Relaxed structures from a DFT study of cleavage through a sheet of Cu on Ru sites in the (0001) plane of Ru (P63/mmc); 3.95 Cu per nm² or 1 per 4 primitive cells of the plane, neutral cell, cut between atomic planes 2.13 Å apart

They can include metastable forms, forms that only their symmetry keeps from distorting, and reference structures, such as a clean host or a free molecule. Many lattices were held, and may come from another functional. Learned potentials proposed many of the starting structures, and made any amorphous part.

A slab (1 Cu and 31 Ru atoms), relaxed in r2SCAN with the first 8 atoms held:
32
Lattice="5.4084 0 0 2.7042 4.6838 0 0 0 27.4" pbc="T T F"
Ru 1.353 0.78 12.641
Ru 4.057 0.78 12.641
Ru 2.705 3.122 12.641
Ru 5.409 3.122 12.641
Ru 2.705 1.561 14.771
Ru 5.409 1.561 14.771
Ru 4.057 3.903 14.771
Ru 6.761 3.903 14.771
Ru 2.703 1.562 6.336
Ru 5.411 1.562 6.336
Ru 4.057 3.903 6.339
Ru 6.761 3.901 6.336
Ru 1.353 0.779 8.378
Ru 4.057 0.78 8.387
Ru 2.706 3.123 8.378
Ru 5.408 3.123 8.378
Ru 2.705 1.561 10.515
Ru 5.409 1.561 10.515
Ru 4.057 3.903 10.519
Ru 6.761 3.903 10.515
Ru 1.353 0.776 16.889
Ru 4.057 0.78 16.9
Ru 2.709 3.124 16.889
Ru 5.406 3.124 16.889
Ru 2.721 1.552 19.005
Ru 5.394 1.552 19.005
Ru 4.057 3.903 19.018
Ru 6.761 3.921 19.005
Ru 1.353 0.795 21.058
Ru 2.693 3.115 21.058
Ru 5.421 3.115 21.058
Cu 4.057 0.78 21.167

A periodic cell of the crystal with a sheet of the guest (CuRu31), relaxed in r2SCAN:
{"group": "P-6m2", "cell": {"a": 5.408, "c": 16.976}, "sites": [["Cu", "1c", "1/3", "2/3", 0], ["Ru", "1d", "1/3", "2/3", 0.5], ["Ru", "2g", 0, 0, 0.1242], ["Ru", "2g", 0, 0, 0.3743], ["Ru", "2h", "1/3", "2/3", 0.2498], ["Ru", "3j", 0.3325, 0.1662, 0], ["Ru", "3k", 0.3338, 0.1669, 0.5], ["Ru", "6n", 0.0003, 0.5001, 0.375], ["Ru", "6n", 0.0022, 0.5011, 0.1263], ["Ru", "6n", 0.3331, 0.1666, 0.2498]]}
